Relaxed structures from a DFT study of these cases:
- a regular C-C bond near the interface of SiO2 on the polar faces of 4H-SiC (model 4)
- a regular C-C bond with added H near the interface of SiO2 on the polar faces of 4H-SiC (model 4)

They can include metastable forms and reference structures, such as a clean host or a free molecule. Learned potentials proposed many of the starting structures, and made any amorphous part.

A periodic cell (C92H9O62Si118, charge -1), relaxed in r2SCAN:
281
Lattice="11.0972 0 0 -0.4268 11.089 0 -0.2095 -0.4619 25.8273" pbc="T T T"
C 10.223 9.202 0.546
C 8.896 4.108 0.637
C 1.658 0.38 0.7
C 9.749 1.11 0.709
C 6.725 1.905 0.68
C 0.775 3.317 0.702
C 7.186 9.951 0.677
C 4.192 10.653 0.731
C 3.783 2.562 0.818
C 5.934 4.704 0.807
C 2.961 5.523 0.766
C -0.031 6.266 0.752
C 8.057 7.018 0.784
C 5.082 7.725 0.817
C 2.193 8.547 0.755
Si 6.327 0.138 1.254
Si 0.364 1.594 1.337
Si 8.464 2.359 1.295
Si 2.496 3.806 1.347
Si 10.606 4.557 1.338
Si 1.693 6.775 1.3
Si 9.781 7.506 1.305
Si 0.816 9.734 1.306
Si 8.93 10.445 1.253
Si 3.362 0.83 1.372
Si 7.641 5.291 1.375
Si 4.657 5.995 1.36
Si 6.782 8.225 1.379
Si 5.458 3.045 1.513
Si 3.852 8.959 1.508
C 6.362 0.115 3.187
C 0.379 1.585 3.221
C 8.487 2.335 3.204
C 2.512 3.804 3.24
C 10.619 4.543 3.228
C 1.677 6.778 3.211
C 9.777 7.509 3.209
C 0.807 9.713 3.207
C 8.924 10.443 3.169
C 3.369 0.837 3.258
C 5.494 3.049 3.342
C 7.642 5.279 3.262
C 4.671 6.008 3.257
C 6.788 8.244 3.259
C 3.819 8.978 3.337
Si 9.765 1.082 3.826
Si -0.038 6.278 3.845
Si 10.195 9.222 3.848
Si 7.214 9.972 3.847
Si 1.656 0.35 3.863
Si 6.795 1.82 3.882
Si 3.778 2.565 3.909
Si 0.808 3.313 3.854
Si 8.922 4.046 3.882
Si 5.94 4.789 3.915
Si 2.948 5.532 3.864
Si 8.074 7.013 3.877
Si 5.095 7.735 3.91
Si 2.087 8.487 3.881
Si 4.242 10.716 3.893
C 1.66 0.352 5.748
C 9.769 1.07 5.711
C 0.821 3.306 5.725
C 2.944 5.534 5.747
C -0.044 6.269 5.73
C 10.193 9.222 5.737
C 7.212 9.973 5.742
C 6.797 1.824 5.762
C 3.798 2.571 5.778
C 8.934 4.031 5.775
C 5.943 4.792 5.781
C 8.066 7.006 5.757
C 5.08 7.75 5.773
C 2.08 8.492 5.759
C 4.235 10.717 5.771
Si 8.072 0.599 6.4
Si 5.09 1.345 6.415
Si 2.094 2.082 6.391
Si 10.23 2.778 6.351
Si 7.222 3.549 6.415
Si 4.228 4.304 6.407
Si 1.232 5.033 6.372
Si 9.348 5.77 6.392
Si 6.351 6.523 6.411
Si 3.367 7.258 6.393
Si 0.372 7.991 6.388
Si 8.483 8.735 6.398
Si 5.51 9.48 6.407
Si 2.521 10.217 6.392
Si -0.475 10.941 6.379
C 10.36 2.65 8.212
C 8.071 0.611 8.299
C 5.094 1.343 8.307
C 2.121 2.083 8.275
C 7.157 3.536 8.278
C 4.219 4.314 8.28
C 1.222 5.031 8.258
C 9.349 5.838 8.254
C 6.303 6.559 8.275
C 3.352 7.265 8.279
C 0.37 7.989 8.28
C 8.465 8.751 8.286
C 5.501 9.495 8.306
C 2.522 10.22 8.281
C -0.462 10.924 8.272
H 9.614 3.362 8.548
Si 1.669 0.369 8.891
Si 9.783 1.036 8.935
Si 6.796 1.845 8.944
Si 3.819 2.588 8.899
Si 0.851 3.309 8.912
Si 2.934 5.525 8.885
Si -0.06 6.255 8.892
Si 8.004 6.994 8.941
Si 5.051 7.774 8.922
Si 2.079 8.495 8.898
Si 10.178 9.22 8.898
Si 7.213 9.982 8.94
Si 4.221 10.715 8.941
Si 5.95 4.833 8.96
Si 8.399 4.56 9.212
C 1.66 0.395 10.764
C 9.75 1.09 10.842
C 6.779 1.862 10.846
C 3.791 2.578 10.772
C 0.797 3.341 10.808
C 5.845 4.794 10.845
C 2.918 5.526 10.754
C -0.068 6.273 10.768
C 8.025 7.085 10.81
C 5.046 7.777 10.825
C 2.074 8.501 10.777
C 10.184 9.259 10.78
C 7.198 10.004 10.846
C 8.931 4.062 10.937
C 4.209 10.714 10.85
Si 3.362 0.888 11.433
Si 0.364 1.614 11.412
Si 2.524 3.794 11.414
Si 7.575 5.326 11.368
Si 4.597 6.039 11.418
Si 1.649 6.755 11.36
Si 9.746 7.526 11.351
Si 0.804 9.761 11.362
Si 6.348 0.139 11.485
Si 8.489 2.35 11.5
Si 5.457 3.075 11.461
Si 10.626 4.58 11.504
Si 6.764 8.284 11.455
Si 3.753 8.985 11.487
Si 8.909 10.449 11.516
C 1.689 6.709 13.206
C 9.747 7.515 13.171
C 0.84 9.811 13.207
C 0.345 1.621 13.276
C 2.629 3.679 13.321
C 7.547 5.298 13.312
C 4.585 6.051 13.291
C 6.763 8.264 13.348
C 6.34 0.133 13.39
C 3.394 1.04 13.357
C 8.456 2.361 13.429
C 5.307 3.021 13.38
C 10.65 4.616 13.516
C 3.726 8.991 13.469
C 8.914 10.424 13.558
C 3.77 2.586 13.794
Si 8.085 7.021 13.834
Si 1.662 0.428 13.871
Si 5.809 4.792 13.903
Si 2.923 5.474 13.881
Si 5.076 7.724 13.95
Si 1.897 8.439 13.938
Si 9.772 1.119 14.012
Si 6.724 1.871 14.016
Si 0.856 3.296 13.969
Si 8.846 4.131 14.015
Si -0.002 6.486 13.954
Si 10.344 9.113 13.954
Si 4.18 10.769 13.978
Si 7.128 9.952 14.075
H 3.745 2.598 14.887
C 0.386 8.031 15.171
O 1.496 0.45 15.524
O 5.619 4.899 15.541
O 2.79 5.436 15.518
O 8.419 6.995 15.456
O 10.053 1.219 15.65
O 0.89 3.027 15.619
O 5.349 7.514 15.572
O 4.232 10.69 15.627
O 6.909 1.92 15.653
O 8.594 4.354 15.654
O 6.753 9.884 15.711
Si 0.47 1.546 16.177
H 0.393 8.093 16.252
Si 8.432 5.748 16.493
Si 5.585 6.206 16.516
Si 5.43 10.224 16.62
Si 2.873 5.499 17.122
Si 6.702 1.852 17.244
O 7.019 6.017 17.308
O 9.751 5.739 17.425
O 1.42 6.106 17.544
O 4.279 6.266 17.49
O 6.216 0.365 17.6
O 5.506 2.876 17.594
O 0.575 1.464 17.77
O 4.848 9.197 17.762
O 3.164 4.112 17.915
O 8.001 2.027 18.216
Si -0.049 6.21 18.238
O -0.378 7.766 18.586
Si 4.446 3.443 18.661
O 10.487 10.39 19.144
Si 0.233 0.883 19.229
Si 4.569 9.622 19.311
O 3.921 -0.265 19.472
O 3.739 2.289 19.5
O 0.035 5.242 19.559
Si -0.028 8.958 19.617
O 5.369 4.324 19.689
O 1.576 9.006 19.743
O 10.109 1.787 19.812
Si 8.488 1.972 19.774
O 5.948 9.995 20.011
O 1.575 0.94 20.138
Si 3.194 0.972 20.204
O 2.25 6.468 20.226
O 4.022 8.366 20.187
O 7.909 3.379 20.386
Si 2.521 8.023 20.613
O 7.953 0.758 20.725
Si 1.084 5.455 20.753
Si 6.427 3.89 20.852
O 8.25 9.266 20.929
O 10.581 8.502 21.097
Si 7.064 10.341 21.081
O 1.816 4.156 21.397
O 5.797 2.595 21.585
O 8.585 6.746 21.722
O 3.639 1.081 21.77
Si 9.156 8.26 21.798
O 6.544 5.138 21.873
O 0.398 6.178 22.032
O 2.141 8.216 22.194
Si 4.572 2.16 22.523
O 6.56 10.07 22.602
Si 7.499 6.098 22.745
Si 2.447 4.374 22.896
O 3.789 3.512 22.955
Si 1.393 7.028 23.025
O 2.621 5.956 23.291
O 6.645 7.371 23.368
O 9.188 8.566 23.403
Si 6.255 8.939 23.73
O 5.212 1.538 23.882
O 8.251 5.163 23.878
O 4.647 9.022 23.937
O 7.662 2.54 24.037
O 2.978 -0.359 24.131
O 1.023 1.432 24.1
O 10.128 3.232 24.084
O 1.465 3.936 24.074
O -0.017 10.063 24.067
O 0.333 7.47 24.166
Si 10.378 8.682 24.513
Si 8.662 3.718 24.575
Si 1.485 -0.002 24.675
Si 0.483 2.839 24.688
Si 6.284 2.268 24.859
Si 3.476 9.615 24.87
O 7.046 9.456 25.047
O 5.76 3.831 25.212
O 2.462 8.318 25.189
H 9.544 0.658 25.437
H 2.791 5.075 25.504
H -0.245 5.787 25.485
H 7.806 6.553 25.521
H 3.641 2.108 25.552
H 4.814 7.267 25.552

A periodic cell (C92H9O62Si118, net moment 1 μB), relaxed in r2SCAN:
281
Lattice="11.0972 0 0 -0.4268 11.089 0 -0.2095 -0.4619 25.8273" pbc="T T T"
C 10.223 9.203 0.546
C 8.896 4.11 0.638
C 1.657 0.382 0.7
C 9.748 1.111 0.709
C 6.724 1.907 0.682
C 0.774 3.319 0.702
C 7.185 9.953 0.675
C 4.191 10.655 0.733
C 3.783 2.563 0.819
C 5.934 4.706 0.808
C 2.959 5.526 0.768
C -0.032 6.268 0.754
C 8.056 7.019 0.786
C 5.082 7.726 0.82
C 2.193 8.55 0.758
Si 6.326 0.141 1.25
Si 8.929 10.445 1.246
Si 0.363 1.596 1.332
Si 8.463 2.361 1.291
Si 2.495 3.808 1.341
Si 10.605 4.558 1.334
Si 1.691 6.777 1.298
Si 9.78 7.508 1.302
Si 0.814 9.736 1.302
Si 3.36 0.831 1.367
Si 7.641 5.292 1.372
Si 4.657 5.997 1.357
Si 6.781 8.228 1.376
Si 5.458 3.046 1.51
Si 3.852 8.961 1.507
C 6.362 0.119 3.19
C 0.378 1.586 3.22
C 8.486 2.337 3.206
C 2.511 3.805 3.239
C 10.617 4.545 3.23
C 1.674 6.78 3.214
C 9.776 7.511 3.211
C 0.806 9.714 3.208
C 8.923 10.444 3.167
C 3.368 0.838 3.258
C 5.493 3.051 3.344
C 7.641 5.281 3.265
C 4.669 6.009 3.26
C 6.787 8.246 3.26
C 3.82 8.978 3.341
Si 9.764 1.082 3.819
Si 0.808 3.314 3.846
Si -0.041 6.279 3.842
Si 10.195 9.225 3.841
Si 7.214 9.975 3.841
Si 1.655 0.351 3.858
Si 6.794 1.823 3.88
Si 3.776 2.565 3.903
Si 8.921 4.047 3.876
Si 5.938 4.79 3.909
Si 2.945 5.533 3.858
Si 8.073 7.015 3.87
Si 5.095 7.736 3.909
Si 2.086 8.489 3.877
Si 4.241 10.718 3.889
C 1.659 0.353 5.748
C 9.768 1.07 5.709
C 0.822 3.308 5.722
C 2.94 5.535 5.747
C -0.049 6.27 5.737
C 10.193 9.224 5.736
C 7.21 9.977 5.742
C 6.796 1.831 5.77
C 3.796 2.571 5.777
C 8.933 4.032 5.78
C 5.94 4.794 5.784
C 8.064 7.009 5.759
C 5.08 7.75 5.78
C 2.08 8.493 5.76
C 4.235 10.718 5.772
Si 10.233 2.774 6.335
Si 8.071 0.602 6.395
Si 5.087 1.345 6.411
Si 2.091 2.082 6.385
Si 7.219 3.556 6.409
Si 4.22 4.303 6.392
Si 1.229 5.034 6.367
Si 9.343 5.773 6.385
Si 6.351 6.523 6.407
Si 3.365 7.26 6.39
Si 0.372 7.994 6.384
Si 8.484 8.743 6.384
Si 5.509 9.483 6.403
Si 2.52 10.219 6.389
Si -0.475 10.943 6.373
C 10.365 2.643 8.204
C 8.068 0.619 8.298
C 5.092 1.345 8.308
C 2.114 2.084 8.274
C 7.151 3.56 8.297
C 4.2 4.309 8.273
C 1.214 5.033 8.257
C 9.329 5.844 8.269
C 6.318 6.543 8.288
C 3.354 7.264 8.279
C 0.369 7.992 8.281
C 8.469 8.767 8.28
C 5.502 9.493 8.306
C 2.521 10.222 8.281
C -0.463 10.929 8.271
H 9.601 3.355 8.495
Si 1.669 0.369 8.892
Si 9.781 1.032 8.936
Si 6.789 1.843 8.949
Si 3.809 2.58 8.9
Si 0.852 3.312 8.914
Si 5.888 4.821 8.934
Si 2.923 5.53 8.884
Si -0.056 6.262 8.896
Si 8.013 7.05 8.915
Si 5.051 7.773 8.925
Si 2.081 8.497 8.897
Si 10.185 9.229 8.899
Si 7.207 9.991 8.94
Si 4.219 10.713 8.941
Si 8.473 4.493 9.177
C 1.659 0.396 10.764
C 9.748 1.096 10.843
C 6.777 1.858 10.846
C 3.789 2.58 10.773
C 0.789 3.343 10.81
C 5.875 4.797 10.823
C 2.922 5.523 10.753
C -0.064 6.274 10.769
C 8.025 7.053 10.79
C 5.047 7.775 10.824
C 2.075 8.501 10.777
C 10.182 9.26 10.78
C 7.201 9.998 10.846
C 4.209 10.713 10.85
C 8.91 4.081 10.925
Si 3.362 0.886 11.438
Si 0.365 1.612 11.416
Si 2.52 3.794 11.42
Si 7.573 5.327 11.443
Si 4.603 6.04 11.415
Si 1.655 6.757 11.364
Si 9.751 7.525 11.35
Si 0.805 9.761 11.366
Si 6.346 0.133 11.49
Si 8.481 2.346 11.503
Si 5.459 3.07 11.46
Si 10.629 4.589 11.509
Si 6.763 8.276 11.452
Si 3.753 8.985 11.491
Si 8.909 10.452 11.524
C 1.69 6.707 13.207
C 9.744 7.516 13.168
C 0.842 9.81 13.209
C 0.346 1.62 13.276
C 2.628 3.678 13.323
C 7.548 5.297 13.332
C 4.589 6.044 13.285
C 6.769 8.26 13.342
C 6.341 0.133 13.39
C 3.395 1.038 13.358
C 8.458 2.364 13.425
C 5.307 3.021 13.377
C 10.648 4.615 13.515
C 3.729 8.988 13.469
C 8.914 10.425 13.557
C 3.77 2.584 13.794
Si 8.089 7.03 13.85
Si 1.663 0.428 13.877
Si 5.8 4.786 13.918
Si 2.923 5.472 13.887
Si 1.898 8.437 13.942
Si 9.775 1.118 14.015
Si 6.725 1.869 14.021
Si 0.857 3.293 13.975
Si 8.853 4.125 14.033
Si -0.001 6.488 13.956
Si 5.079 7.72 13.95
Si 10.346 9.115 13.957
Si 4.181 10.768 13.984
Si 7.128 9.952 14.078
H 3.748 2.597 14.887
C 0.382 8.027 15.17
O 1.492 0.451 15.526
O 5.618 4.896 15.548
O 2.794 5.439 15.519
O 8.425 6.993 15.463
O 10.052 1.223 15.649
O 0.887 3.027 15.619
O 5.356 7.506 15.566
O 4.235 10.69 15.628
O 6.915 1.923 15.651
O 8.593 4.355 15.66
O 6.75 9.876 15.706
Si 0.468 1.546 16.187
H 0.387 8.085 16.252
Si 8.435 5.748 16.508
Si 5.583 6.207 16.526
Si 5.431 10.221 16.627
Si 2.872 5.498 17.129
Si 6.707 1.854 17.248
O 7.019 6.018 17.311
O 9.756 5.736 17.428
O 1.417 6.101 17.54
O 4.276 6.273 17.489
O 6.23 0.363 17.596
O 5.504 2.87 17.586
O 0.573 1.464 17.775
O 4.848 9.194 17.761
O 3.17 4.109 17.909
O 8.006 2.035 18.214
Si -0.046 6.208 18.249
O -0.374 7.765 18.583
Si 4.448 3.436 18.662
O 10.487 10.387 19.144
Si 0.233 0.879 19.237
Si 4.571 9.614 19.316
O 3.928 -0.268 19.474
O 3.738 2.284 19.497
O 0.035 5.237 19.564
Si -0.026 8.957 19.62
O 5.374 4.32 19.684
O 1.578 9.006 19.744
O 10.11 1.785 19.816
Si 8.49 1.975 19.777
O 5.957 9.98 20.004
O 1.578 0.934 20.14
Si 3.197 0.967 20.206
O 2.244 6.466 20.226
O 4.022 8.358 20.187
O 7.911 3.381 20.387
Si 2.521 8.02 20.616
O 7.945 0.759 20.718
Si 1.084 5.451 20.761
Si 6.429 3.889 20.854
O 8.26 9.273 20.933
O -0.513 8.493 21.096
Si 7.066 10.34 21.078
O 1.819 4.153 21.401
O 5.799 2.593 21.583
O 8.58 6.746 21.718
O 3.641 1.079 21.772
Si 9.157 8.257 21.797
O 6.54 5.137 21.874
O 0.398 6.172 22.039
O 2.141 8.213 22.196
Si 4.574 2.159 22.522
O 6.558 10.07 22.599
Si 7.496 6.099 22.743
Si 2.453 4.373 22.898
O 3.795 3.511 22.958
Si 1.395 7.024 23.027
O 2.624 5.955 23.295
O 6.644 7.372 23.371
O 9.19 8.558 23.404
Si 6.255 8.94 23.727
O 5.213 1.536 23.884
O 8.248 5.167 23.881
O 4.647 9.022 23.941
O 7.664 2.54 24.04
O 2.979 -0.356 24.134
O 1.016 1.431 24.101
O 10.13 3.242 24.085
O 1.475 3.933 24.081
O -0.017 10.06 24.068
O 0.339 7.467 24.173
Si 10.38 8.678 24.51
Si 8.662 3.723 24.571
Si 1.484 -0.002 24.672
Si 0.484 2.841 24.684
Si 6.284 2.268 24.856
Si 3.476 9.616 24.869
O 7.046 9.46 25.047
O 5.759 3.831 25.215
O 2.465 8.319 25.195
H 9.543 0.661 25.437
H 2.789 5.081 25.505
H -0.245 5.789 25.486
H 7.806 6.553 25.522
H 3.643 2.109 25.553
H 4.813 7.27 25.554

A periodic cell (C92H9O62Si118, charge +1), relaxed in r2SCAN:
281
Lattice="11.0972 0 0 -0.4268 11.089 0 -0.2095 -0.4619 25.8273" pbc="T T T"
C 10.221 9.213 0.545
C 8.892 4.122 0.63
C 1.654 0.391 0.698
C 9.746 1.121 0.703
C 6.719 1.916 0.678
C 0.771 3.329 0.697
C 7.182 9.963 0.671
C 4.188 10.665 0.736
C 3.78 2.572 0.818
C 5.928 4.716 0.799
C 2.956 5.539 0.766
C -0.035 6.283 0.75
C 8.054 7.036 0.779
C 5.079 7.738 0.821
C 2.19 8.562 0.76
Si 6.322 0.152 1.244
Si 8.927 10.454 1.235
Si 0.362 1.605 1.317
Si 8.456 2.372 1.271
Si 2.493 3.82 1.327
Si 10.602 4.572 1.314
Si 7.633 5.309 1.348
Si 1.688 6.79 1.294
Si 9.777 7.522 1.297
Si 0.811 9.747 1.298
Si 3.357 0.84 1.363
Si 4.653 6.008 1.351
Si 6.778 8.24 1.372
Si 5.455 3.056 1.504
Si 3.849 8.972 1.507
C 6.359 0.129 3.191
C 0.375 1.599 3.215
C 8.479 2.35 3.193
C 2.514 3.818 3.235
C 10.614 4.562 3.217
C 7.627 5.304 3.245
C 1.672 6.792 3.214
C 9.773 7.526 3.212
C 0.803 9.726 3.209
C 8.919 10.454 3.166
C 3.364 0.847 3.259
C 5.489 3.06 3.342
C 4.666 6.02 3.259
C 6.785 8.258 3.262
C 3.819 8.987 3.344
Si 9.756 1.091 3.785
Si 0.812 3.332 3.807
Si 8.902 4.076 3.817
Si -0.043 6.297 3.835
Si 10.194 9.239 3.842
Si 7.209 9.986 3.839
Si 1.653 0.359 3.854
Si 6.788 1.832 3.874
Si 3.774 2.571 3.899
Si 5.932 4.8 3.901
Si 2.945 5.548 3.854
Si 8.071 7.03 3.865
Si 5.095 7.745 3.909
Si 2.085 8.5 3.877
Si 4.238 10.726 3.889
C 9.764 1.1 5.708
C 0.832 3.333 5.722
C 8.909 4.072 5.729
C 2.943 5.545 5.746
C -0.05 6.287 5.737
C 10.189 9.248 5.743
C 7.213 9.987 5.747
C 1.653 0.364 5.752
C 6.793 1.838 5.773
C 3.787 2.578 5.777
C 5.939 4.799 5.781
C 8.064 7.019 5.76
C 5.085 7.755 5.785
C 2.079 8.502 5.763
C 4.232 10.724 5.774
Si 10.221 2.85 6.069
Si 8.058 0.607 6.405
Si 5.08 1.349 6.414
Si 2.09 2.081 6.389
Si 7.207 3.561 6.409
Si 4.22 4.308 6.39
Si 1.235 5.068 6.37
Si 9.346 5.795 6.388
Si 6.356 6.525 6.411
Si 3.367 7.269 6.392
Si 0.372 8.014 6.387
Si 8.484 8.75 6.387
Si 5.508 9.487 6.408
Si 2.518 10.226 6.393
Si -0.477 10.966 6.387
H 9.621 2.429 7.585
C -0.062 -0.116 8.29
C 8.067 0.608 8.316
C 5.079 1.345 8.309
C 2.073 2.096 8.273
C 7.213 3.563 8.312
C 4.217 4.299 8.271
C 1.218 5.037 8.255
C 9.329 5.775 8.284
C 6.338 6.521 8.296
C 3.358 7.261 8.28
C 0.365 8.004 8.283
C 8.475 8.744 8.284
C 5.501 9.485 8.31
C 2.512 10.227 8.286
C 10.144 2.802 8.486
Si 1.659 0.373 8.906
Si 3.793 2.58 8.905
Si 0.823 3.329 8.92
Si 5.912 4.794 8.921
Si 2.936 5.526 8.888
Si -0.057 6.268 8.898
Si 8.038 7.016 8.906
Si 5.059 7.759 8.93
Si 2.083 8.497 8.904
Si 10.18 9.239 8.911
Si 4.216 10.707 8.948
Si 6.78 1.839 8.958
Si 8.874 4.098 9.009
Si 7.205 9.969 8.952
Si 9.744 1.017 9.055
C 1.658 0.388 10.773
C 3.787 2.571 10.773
C 0.778 3.331 10.812
C 5.905 4.782 10.803
C 2.931 5.508 10.752
C -0.056 6.263 10.768
C 8.032 7.009 10.774
C 5.052 7.759 10.822
C 2.079 8.492 10.78
C 10.181 9.25 10.79
C 9.739 1.065 10.916
C 6.778 1.84 10.852
C 8.907 4.07 10.886
C 7.206 9.974 10.855
C 4.211 10.701 10.853
Si 3.365 0.875 11.448
Si 0.369 1.597 11.443
Si 2.518 3.783 11.425
Si 4.618 6.022 11.41
Si 1.663 6.746 11.368
Si 9.757 7.505 11.35
Si 6.768 8.246 11.45
Si 0.808 9.749 11.379
Si 6.348 0.113 11.5
Si 8.473 2.34 11.53
Si 5.464 3.057 11.46
Si 10.622 4.583 11.52
Si 7.596 5.293 11.452
Si 3.757 8.972 11.497
Si 8.906 10.421 11.568
C 1.696 6.693 13.207
C 9.749 7.503 13.167
C 0.846 9.799 13.22
C 0.351 1.609 13.293
C 2.628 3.665 13.324
C 7.561 5.275 13.326
C 4.597 6.025 13.278
C 6.776 8.24 13.339
C 6.347 0.117 13.396
C 3.399 1.026 13.364
C 8.46 2.354 13.441
C 5.309 3.009 13.375
C 10.65 4.602 13.52
C 3.735 8.973 13.47
C 8.917 10.404 13.58
C 3.773 2.573 13.795
Si 1.669 0.417 13.893
Si 5.806 4.771 13.92
Si 2.929 5.459 13.89
Si 8.096 7.013 13.851
Si 1.903 8.422 13.948
Si 9.779 1.104 14.034
Si 6.725 1.855 14.032
Si 0.862 3.282 13.988
Si 8.858 4.11 14.049
Si 0.004 6.474 13.959
Si 5.085 7.702 13.95
Si 10.351 9.097 13.97
Si 4.186 10.753 13.992
Si 7.129 9.931 14.092
H 3.753 2.59 14.888
C 0.387 8.007 15.173
O 1.497 0.444 15.538
O 5.631 4.886 15.545
O 2.8 5.429 15.518
O 8.426 6.976 15.46
O 0.891 3.02 15.629
O 5.357 7.489 15.562
O 4.236 10.676 15.632
O 10.058 1.215 15.662
O 6.911 1.913 15.656
O 8.592 4.344 15.669
O 6.744 9.852 15.712
Si 0.474 1.54 16.204
H 0.392 8.061 16.255
Si 8.438 5.739 16.518
Si 5.586 6.194 16.53
Si 5.429 10.207 16.638
Si 2.872 5.488 17.132
Si 6.703 1.845 17.257
O 7.021 6.01 17.314
O 9.762 5.731 17.425
O 1.418 6.094 17.536
O 4.277 6.26 17.488
O 6.237 0.35 17.599
O 5.492 2.854 17.585
O 0.58 1.463 17.788
O 4.843 9.181 17.766
O 3.166 4.098 17.907
O 8.002 2.038 18.217
Si -0.043 6.205 18.252
O -0.37 7.764 18.577
Si 4.442 3.426 18.665
O 10.484 10.384 19.144
Si 0.231 0.874 19.249
Si 4.569 9.608 19.323
O 3.93 -0.272 19.476
O 3.729 2.281 19.506
O 0.032 5.235 19.566
Si -0.025 8.954 19.616
O 5.372 4.314 19.679
O 1.578 9.005 19.744
O 10.107 1.783 19.821
Si 8.488 1.978 19.781
O 5.959 9.973 20.004
O 1.574 0.924 20.153
Si 3.193 0.959 20.21
O 2.237 6.466 20.231
O 4.021 8.354 20.197
O 7.911 3.386 20.388
Si 2.517 8.019 20.618
O 7.936 0.765 20.719
Si 1.078 5.448 20.764
Si 6.426 3.89 20.851
O 8.265 9.285 20.936
O -0.513 8.484 21.092
Si 7.065 10.344 21.076
O 1.817 4.152 21.404
O 5.799 2.593 21.584
O 8.569 6.751 21.711
O 3.64 1.072 21.776
Si 9.156 8.258 21.791
O 6.531 5.138 21.873
O 0.392 6.166 22.045
O 2.135 8.216 22.199
Si 4.572 2.158 22.516
O 6.555 10.076 22.598
Si 7.486 6.106 22.735
Si 2.458 4.376 22.895
O 3.796 3.511 22.958
Si 1.393 7.022 23.025
O 2.625 5.957 23.297
O 6.639 7.377 23.374
O 9.19 8.554 23.401
Si 6.254 8.946 23.723
O 5.209 1.536 23.883
O 8.239 5.178 23.879
O 4.648 9.028 23.948
O 7.661 2.547 24.04
O 2.978 -0.346 24.136
O 1.005 1.435 24.099
O 10.129 3.256 24.081
O 1.484 3.936 24.086
O -0.018 10.063 24.067
O 0.343 7.47 24.179
Si 10.381 8.679 24.501
Si 8.658 3.735 24.556
Si 1.48 0.004 24.663
Si 0.482 2.85 24.673
Si 6.277 2.276 24.846
Si 3.475 9.625 24.867
O 7.046 9.467 25.046
O 5.745 3.836 25.21
O 2.464 8.329 25.202
H 9.542 0.666 25.43
H 2.785 5.097 25.502
H -0.245 5.812 25.482
H 7.807 6.582 25.515
H 3.642 2.115 25.551
H 4.811 7.284 25.555
